Relaxed structures: amorphous Hf57Al31Si6Ti6 oxide

A learned potential made each cell by melting and quenching, and DFT then relaxed it at 0 K.

A cell of the glass, with its volume free (Al10Hf20O63Si2Ti2), relaxed in r2SCAN+rVV10:
97
Lattice="10.4772 0 0 0 10.4772 0 0 0 10.4772" pbc="T T T"
O 10.319 2.178 0.016
Hf 8.609 3.426 0.042
O 10.325 4.788 0.138
O 3.338 6.909 0.064
O 7.149 1.983 0.3
O 2.62 2.627 0.278
Ti 6.63 8.509 0.41
O 3.437 10.295 0.515
O 8.361 8.203 0.591
O 7.703 5.376 0.686
O 0.322 7.733 0.69
Al 9.927 9.269 1.032
Hf 9.522 6.415 1.166
O 5.703 7.271 1.405
O 8.914 0.272 1.552
O 4.784 4.954 1.582
O 6.393 9.989 1.705
O 2.262 5.113 1.8
Al 6.373 5.643 1.821
Al 7.325 1.054 1.862
O 4.996 1.989 1.879
Hf 3.616 3.387 1.903
Hf 3.484 6.767 1.943
Hf 0.035 1.514 2.04
O 8.962 3.066 2.006
Hf 4.487 0.104 2.127
O 0.753 10.09 2.175
O 1.454 2.82 2.78
O 3.744 8.734 2.823
Al 1.08 4.518 2.904
O 10.03 5.41 2.914
O 9.226 7.872 2.918
O 1.689 7.465 3.229
O 7.094 5.102 3.328
O 3.032 0.72 3.399
O 7.124 1.812 3.526
O 6.604 7.753 3.721
Hf 1.893 9.468 3.833
O 9.811 1.66 3.892
O 3.582 3.709 3.937
Hf 8.465 3.303 3.962
Si 8.082 8.307 4.014
O 4.391 6.391 4.08
Hf 0.15 6.886 4.35
O 5.384 10.35 4.343
O 1.481 5.121 4.492
Hf 4.852 8.458 4.588
O 8.184 9.788 4.632
Hf 2.777 2.071 4.891
O 0.223 8.873 4.932
Al 3.332 5.221 5.044
Hf 6.42 5.842 5.145
O 1.345 0.668 5.234
O 8.483 7.156 5.151
Hf 9.821 0.301 5.404
O 7.259 3.987 5.441
Hf 6.363 1.23 5.481
O 9.852 3.931 5.507
O 3.046 8.724 5.509
O 8.384 1.747 5.943
O 4.469 1.943 5.939
O 4.846 4.885 6.052
O 5.851 7.784 6.211
O 2.458 3.51 6.375
Ti 0.892 4.696 6.446
O 2.405 6.131 6.362
O 10.431 6.35 6.407
Al 8.866 6.962 6.866
Al 2.538 7.801 6.967
O 6.446 0.044 7.135
Hf 8.422 3.51 7.105
O 7.537 5.849 7.1
O 10.062 0.017 7.444
O 6.413 2.739 7.374
Hf 4.403 3.541 7.485
O 0.021 3.949 7.94
O 1.259 8.449 7.942
O 3.906 7.426 8.007
Hf 5.427 8.827 7.959
O 9.066 8.135 8.09
O 3.82 10.024 8.067
Si 10.343 9.09 8.318
O 1.413 1.704 8.633
O 8.626 1.959 8.645
O 2.76 4.639 8.719
O 5.206 5.017 8.787
Al 6.792 5.746 8.773
Hf 6.579 1.306 8.865
O 7.887 4.377 8.926
Al 10.21 1.127 8.95
O 4.642 2.039 8.976
Al 3.782 6.073 9.113
O 6.406 7.42 9.213
Hf 3.11 0.812 9.369
Hf 1.286 3.654 9.645
O 6.204 9.909 9.601
O 10.277 9.947 9.765

A cell of the glass, with its volume free (Al12Hf20O66Si2Ti2), relaxed in r2SCAN+rVV10:
102
Lattice="10.538 0 0 0 10.538 0 0 0 10.538" pbc="T T T"
O 6.969 0.397 0.069
O 9.825 4.872 0.122
O 3.314 0.597 0.373
Al 5.035 4.116 0.394
O 3.57 3.141 0.66
O 9.394 10.22 0.862
Hf 9.278 6.509 0.991
O 5.787 2.349 1.081
Hf 2.602 7.559 1.099
Hf 1.102 0.185 1.154
O 7.584 7.831 1.32
Hf 7.503 9.769 1.534
O 0.233 7.83 1.624
Al 4.087 1.645 1.658
O 5.042 5.082 1.879
O 7.648 5.451 2.032
O 4.426 7.79 2.046
O 2.188 1.367 2.291
O 2.402 5.925 2.313
Hf 6.122 6.677 2.542
O 2.275 9.138 2.552
O 5.002 0.297 2.688
O 9.035 2.803 2.662
O 9.997 5.536 2.757
Al 8.665 4.44 3.013
O 4.02 2.615 3.186
O 0.137 0.366 3.271
Hf 3.685 4.6 3.328
O 8.009 10.345 3.319
O 1.678 3.773 3.404
Hf 0.302 8.776 3.418
Al 1.029 5.457 3.518
Hf 4.176 9.212 3.494
O 6.29 8.518 3.567
Hf 8.881 1.469 4.015
Hf 1.596 1.909 4.146
O 1.088 7.134 4.171
O 5.248 6.172 4.288
O 6.898 2.15 4.382
O 9.109 8.163 4.441
O 3.147 0.34 4.64
Hf 4.97 1.525 4.556
O 8.022 4.411 4.73
Ti 7.565 9.114 4.823
O 5.173 3.765 4.97
O 2.905 5.402 5.07
O 10.26 2.211 5.283
O 0.341 5.065 5.313
Si 6.749 3.578 5.422
O 0.842 9.237 5.415
O 5.9 10.249 5.403
O 3.809 8.61 5.46
O 2.513 2.942 5.73
O 8.462 0.114 5.852
Hf 0.033 7.135 5.918
Al 2.441 9.713 6.013
Hf 4.603 5.595 6.174
Al 1.821 4.533 6.333
O 6.96 8.236 6.407
Hf 9.409 4.08 6.475
O 1.668 0.756 6.586
O 4.795 1.658 6.575
O 7.558 2.676 6.608
Al 5.199 8.695 6.6
O 8.955 6.179 6.782
O 6.305 4.652 6.884
Hf 10.291 0.124 6.985
Al 3.064 1.872 6.997
Hf 6.726 0.616 7.184
O 9.913 8.575 7.252
O 1.27 6.708 7.376
O 0.542 3.845 7.489
O 3.194 4.795 7.507
O 4.75 7.152 7.46
O 2.412 9.202 7.797
O 5.178 9.889 7.935
O 9.552 1.606 8.142
Hf 8.193 7.613 8.071
Al 6.988 3.661 8.24
O 8.668 4.148 8.346
O 7.945 9.937 8.4
O 3.103 1.538 8.68
O 6.496 1.919 8.735
Hf 0.835 8.104 8.859
O 0.014 10.102 8.967
Al 2.645 5.246 9.153
Al 5.077 6.952 9.227
O 6.793 6.962 9.242
Hf 3.575 9.971 9.267
Hf 10.227 3.391 9.475
Ti 8.993 0.426 9.618
O 9.558 7.446 9.614
O 1.711 3.878 9.652
O 4.308 5.457 9.84
O 1.883 6.652 9.931
O 6.508 3.89 9.953
Al 2.453 2.336 10.12
O 4.194 8.217 10.078
Si 6.863 2.142 10.401
O 8.544 2.222 10.376
O 1.821 9.183 10.431
O 0.759 1.719 10.475

A cell of the glass, with its volume free (Al10Hf20O63Si2Ti2), relaxed in r2SCAN+rVV10:
97
Lattice="10.51 0 0 0 10.51 0 0 0 10.51" pbc="T T T"
O 4.425 8.54 0.07
Hf 0.283 10.171 0.208
O 7.819 2.31 0.46
O 1.949 9.114 0.464
O 5.374 2.811 0.667
Hf 3.66 10.262 0.743
O 2.743 3.711 0.798
Hf 6.529 6.104 1.022
O 4.515 5.518 1.098
O 6.839 9.935 1.111
O 1.987 1.028 1.345
O 10.492 2.91 1.358
O 8.647 6.53 1.454
O 2.607 6.946 1.937
O 9.909 9.904 1.86
Si 5.841 3.154 2.24
O 6.799 4.465 2.179
Hf 2.984 4.954 2.341
O 5.984 7.381 2.368
O 0.758 5.203 2.465
O 4.532 9.959 2.618
Si 0.347 3.655 2.738
Hf 6.551 9.152 2.871
Al 1.777 0.969 3.104
O 6.449 1.902 3.067
O 4.431 3.447 3.07
O 2.048 9.603 3.236
Hf 9.461 6.309 3.278
Al 2.116 7.849 3.34
O 1.662 2.941 3.407
O 8.336 8.038 3.513
O 0.402 7.601 3.624
O 9.579 3.879 3.723
Hf 9.933 9.457 3.782
O 0.303 0.806 4.128
O 8.037 10.385 4.08
O 3.028 5.108 4.315
O 3.012 1.127 4.403
O 3.325 7.682 4.662
Hf 3.717 9.73 4.709
Hf 6.709 1.259 4.913
O 5.85 9.698 4.865
Hf 3.494 3.176 4.988
O 9.08 5.952 5.228
O 7.356 3.022 5.633
Hf 9.13 3.895 5.69
Al 7.692 9.306 5.667
Al 3.633 6.048 5.769
O 9.475 8.903 5.766
O 1.784 9.55 5.834
Hf 1.084 0.955 5.999
O 5.074 2.025 5.979
O 4.693 4.481 6.038
O 9.935 2.096 6.363
O 7.404 7.766 6.445
Al 9.194 7.233 6.532
O 7.672 0.351 6.578
O 2.498 2.209 6.614
O 2.272 5.373 6.662
Al 6.007 3.549 6.789
O 4.025 10.167 6.815
O 4.628 7.033 6.926
O 9.954 4.7 7.287
O 7.102 4.89 7.256
O 0.324 7.278 7.277
Al 1.125 8.831 7.333
Al 4.098 8.591 7.625
O 0.286 10.438 7.631
Hf 9.034 1.003 7.977
Hf 3.954 1.399 8.007
Hf 6.457 6.873 8.024
Hf 1.173 5.503 8.209
O 8.6 6.592 8.243
Al 8.496 4.706 8.344
O 2.527 8.345 8.372
O 5.679 8.761 8.352
O 5.658 2.719 8.463
O 8.499 2.877 8.508
O 3.158 3.062 8.878
O 7.462 0.407 9.212
O 3.052 5.717 9.27
O 2.565 0.692 9.374
O 0.584 3.867 9.374
O 5.929 5.507 9.53
O 9.655 8.986 9.68
O 10.262 1.409 9.796
O 5.06 0.543 9.864
Al 6.426 1.822 9.95
Hf 4.342 4.29 9.931
Ti 6.483 9.477 9.923
O 0.756 6.704 9.983
O 7.176 7.665 10.04
O 8.681 4.894 10.1
Hf 9.301 7.074 10.119
Hf 1.694 2.452 10.18
Ti 9.248 3.107 10.408
Hf 2.758 7.348 10.421

A cell of the glass, with its volume free (Al12Hf20O66Si2Ti2), relaxed in r2SCAN+rVV10:
102
Lattice="10.4421 0 0 0 10.4421 0 0 0 10.4421" pbc="T T T"
O 4.798 3.526 0.047
Hf 6.651 2.505 0.139
O 1.094 6.932 0.064
O 2.51 0.461 0.277
O 2.28 2.871 0.25
O 8.274 3.777 0.28
O 3.706 5.94 0.369
O 5.112 1.143 0.728
O 8.601 6.772 0.699
O 6.196 6.038 1.231
Hf 9.445 10.122 1.23
Al 1.328 1.687 1.349
Hf 6.853 7.973 1.263
O 8.079 1.326 1.46
O 0.168 3.176 1.548
O 2.798 8.48 1.615
Hf 7.967 5.153 1.714
Hf 4.675 4.867 1.897
O 6.472 3.589 2.02
O 2.211 5.005 2.083
Hf 1.451 6.991 2.096
Al 5.109 0.366 2.248
O 10.404 8.41 2.23
O 5.429 9.076 2.197
O 0.293 0.549 2.479
O 8.062 9.081 2.638
O 2.203 2.359 2.887
O 3.548 0.198 3.072
O 0.006 5.959 3.112
O 8.835 4.129 3.235
O 4.488 6.604 3.161
Hf 7.966 2.214 3.33
Hf 0.62 3.926 3.335
O 6.248 0.895 3.48
O 7.78 6.437 3.457
Hf 3.841 8.562 3.575
O 4.423 4.21 3.836
Hf 9.405 7.717 3.863
Si 2.737 1.306 4.022
O 2.25 7.353 3.953
Al 7.182 9.823 4.019
O 9.971 2.393 4.229
Al 10.367 0.59 4.343
O 8.476 0.544 4.449
O 6.846 3.393 4.638
Hf 3.414 5.774 4.785
O 5.653 9.186 4.765
O 1.542 0.838 4.935
O 3.959 1.821 4.994
O 1.847 4.33 5.016
Hf 8.129 4.92 5.04
O 10.154 9.266 5.073
Al 5.108 3.217 5.172
O 7.84 8.429 5.208
O 3.361 9.616 5.455
O 9.757 6.38 5.563
Al 6.2 7.666 5.728
O 4.415 7.254 5.757
O 6.705 5.906 5.988
Hf 5.036 0.31 6.095
O 2.086 6.664 6.336
Al 8.795 9.562 6.344
O 4.107 4.19 6.408
O 5.807 2.225 6.581
O 7.068 0.009 6.709
O 8.487 3.847 6.703
Si 0.516 6.393 6.68
Ti 2.121 3.849 6.911
O 9.493 0.673 7.03
Hf 2.993 8.498 7.044
O 0.475 4.829 7.195
Hf 7.718 1.963 7.445
O 1.521 2.298 7.476
O 6.415 7.794 7.489
O 4.693 9.739 7.73
Al 6.859 6.104 7.779
O 0.342 7.388 7.909
O 8.647 8.84 8.027
O 1.813 9.821 8.11
Al 9.454 4.389 8.178
Ti 4.817 3.649 8.272
Hf 0.472 0.881 8.385
O 8.479 5.917 8.448
O 2.861 4.526 8.52
O 4.087 2.043 8.579
O 5.403 5.604 8.605
O 9.376 2.625 8.655
O 6.65 3.368 8.669
Hf 6.732 9.426 8.675
O 3.298 7.793 8.945
O 7.14 0.963 9.156
Hf 9.522 7.591 9.455
Al 4.606 6.804 9.596
O 0.102 4.535 9.686
O 5.726 8.124 10.016
O 0.13 9.308 10.087
Hf 2.149 8.96 10.188
Al 3.684 1.859 10.293
Hf 1.987 4.83 10.326
O 0.007 1.296 10.411
Al 9.825 3.02 10.407
O 7.989 9.116 10.424

A cell of the glass, with its volume free (Al10Hf20O65Si2Ti3), relaxed in r2SCAN+rVV10:
100
Lattice="10.6927 0 0 0 10.6927 0 0 0 10.6927" pbc="T T T"
O 2.859 0.091 0.275
O 1.32 4.407 0.324
O 4.035 5.258 0.268
Hf 9.514 7.791 0.259
Al 8.01 3.851 0.665
Al 3.585 9.19 0.671
O 4.025 2.594 0.819
O 7.565 0.434 0.856
O 0.55 1.88 0.987
O 5.225 9.499 1.147
Hf 5.611 0.993 1.221
O 0.697 7.603 1.189
O 10.134 9.694 1.277
O 7.026 5.113 1.367
Hf 9.493 0.92 1.503
Hf 5.157 4.205 1.524
O 9.601 5.736 1.545
Ti 0.726 5.776 1.456
O 7.969 7.78 1.641
Hf 2.404 1.731 1.814
O 8.738 2.917 1.938
O 2.7 8.809 2.156
Al 0.832 9.102 2.294
O 5.922 2.526 2.585
Al 7.943 6.177 2.605
Hf 6.456 8.794 2.584
O 4.007 0.634 2.741
O 1.481 0.137 2.906
O 6.543 0.073 2.975
O 2.236 3.186 3.016
O 1.423 5.878 3.087
O 6.155 6.797 3.17
O 4.414 4.71 3.332
O 9.803 1.279 3.496
Al 3.275 9.849 3.538
O 7.436 4.748 3.926
Hf 8.691 3.03 4
O 9.105 6.814 3.969
O 0.1 8.922 3.95
O 4.807 8.997 4.079
Hf 5.563 1.31 4.249
Ti 5.775 5.457 4.382
O 7.481 8.757 4.357
Hf 0.182 6.073 4.607
O 10.105 4.261 4.65
Hf 0.488 0.324 4.763
Hf 2.938 3.607 4.794
O 7.131 2.285 5.046
O 3.989 2.032 5.137
Ti 9.169 8.433 5.105
O 2.465 10.009 5.099
O 1.367 2.264 5.434
O 9.292 10.285 5.45
Hf 5.929 8.713 5.735
O 6.228 0.044 5.787
O 4.595 4.519 5.772
O 9.408 2.229 5.915
O 1.551 5.018 5.894
O 5.763 6.638 5.885
O 10.601 7.337 6.163
Hf 7.961 0.915 6.391
Hf 0.199 3.474 6.561
O 7.951 8.099 6.67
Al 2.508 9.662 6.833
O 0.835 10.496 6.827
O 4.302 9.042 7.095
O 9.753 5.084 7.379
Hf 5.169 5.298 7.481
O 2.115 8.068 7.607
Hf 0.882 6.379 7.79
O 9.107 0.017 7.965
Si 10.659 0.394 8.059
O 7.207 1.794 8.091
O 0.086 2.032 8.074
O 3.174 0.188 8.229
O 6.951 4.516 8.182
O 3.278 5.897 8.302
Al 3.745 7.671 8.319
O 6.475 9.759 8.253
O 5.538 7.112 8.405
O 1.204 4.297 8.463
Hf 7.376 7.969 8.523
O 4.606 3.555 8.56
Al 8.585 5.09 8.664
Al 4.791 10.133 8.689
Al 6.228 2.974 8.936
O 0.079 6.982 9.432
O 0.819 10.63 9.371
Si 2.295 0.616 9.538
Hf 7.694 0.341 9.553
O 8.251 6.548 9.591
O 2.189 2.219 9.67
Hf 2.992 4.201 9.669
O 3.913 8.766 9.691
O 5.502 0.688 9.822
O 8.418 9.113 9.858
Hf 0.132 2.929 9.965
O 9.129 4.076 9.992
O 9.314 1.492 10.176
O 6.575 2.996 10.67

A cell of the glass, with its volume free (Al12Hf20O66Si2Ti2), relaxed in r2SCAN+rVV10:
102
Lattice="10.6802 0 0 0 10.6802 0 0 0 10.6802" pbc="T T T"
Al 10.456 5.458 0.008
Hf 1.025 1.656 0.116
O 7.281 1.355 0.315
O 4.83 2.181 0.814
O 5.43 6.044 0.789
O 2.066 8.681 0.753
Ti 8.897 0.259 0.984
O 10.314 4.038 0.989
O 10.513 6.784 1.169
O 7.837 7.004 1.25
O 9.183 9.154 1.427
O 2.583 0.995 1.477
Hf 3.808 5.177 1.681
Hf 3.855 9.973 1.689
O 7.866 3.602 1.809
Al 1.292 7.507 1.846
O 10.54 0.708 1.857
Al 6.212 7.183 1.986
O 4.768 8.262 2.025
Hf 6.505 2.237 2.102
Al 3.531 2.323 2.126
O 2.276 3.595 2.241
Si 9.323 4.039 2.304
O 2.676 6.62 2.479
O 5.466 0.3 2.635
O 4.83 3.652 2.648
O 8.037 0.782 2.679
Hf 9.107 7.597 2.856
O 9.205 5.421 3.164
O 7.178 8.302 3.213
O 0.429 8.013 3.285
O 10.035 3.02 3.402
O 5.569 6.319 3.479
O 2.902 9.521 3.576
Hf 10.003 0.751 3.803
O 3.56 1.967 4.006
Hf 3.956 7.658 3.962
O 6.465 2.765 4.099
Hf 1.342 3.519 4.063
Hf 6.9 10.207 4.134
O 9.06 9.577 4.167
O 1.035 1.627 4.494
Ti 4.65 3.402 4.577
O 3.271 4.665 4.638
O 5.367 8.923 4.621
O 0.584 5.329 4.677
O 8.701 7.031 4.873
Al 1.029 8.365 4.866
Hf 2.519 0.339 5.015
Al 9.511 5.463 5.108
Hf 6.619 7.255 5.115
O 0.655 10.093 5.08
O 8.535 1.05 5.247
O 2.365 7.298 5.222
O 5.918 0.744 5.639
O 8.215 4.336 5.719
Al 2.027 5.457 5.798
O 4.699 6.852 5.834
Hf 7.365 2.517 5.87
O 7.351 9.047 6.093
O 1.573 3.656 6.182
O 5.487 3.471 6.318
Hf 9.362 9.417 6.306
O 3.32 9.666 6.337
O 0.17 8.042 6.371
O 3.092 1.414 6.699
O 9.875 5.619 6.984
O 7.045 6.547 7.034
Hf 4.871 0.198 7.169
Hf 3.583 7.814 7.262
O 2.063 6.194 7.396
O 9.712 0.237 7.518
Al 2.268 2.774 7.56
O 5.28 8.898 7.722
Hf 8.115 5.023 7.819
Al 6.985 8.228 7.828
O 8 2.877 7.882
Al 5.063 3.636 8.047
O 3.4 4.084 8.029
O 8.827 8.271 8.026
Hf 0.164 7.001 8.125
O 6.669 0.33 8.349
O 4.818 1.936 8.521
O 2.093 8.431 8.62
Hf 8.546 1.039 8.802
O 6.196 4.725 8.892
O 4.132 6.605 8.884
Al 2.751 5.407 9.042
O 1.487 2.547 9.122
O 1.06 5.723 9.55
O 9.181 5.947 9.477
O 6.801 7.568 9.511
Al 5.631 6.24 9.729
O 10.655 8.329 9.777
Si 1.431 9.067 9.946
O 1.322 10.648 9.908
O 8.375 10.027 10.022
Hf 5.565 0.942 10.077
O 9.735 1.521 10.343
Hf 8.67 8.04 10.353
O 4.481 10.098 10.479
O 3.216 4.775 10.635
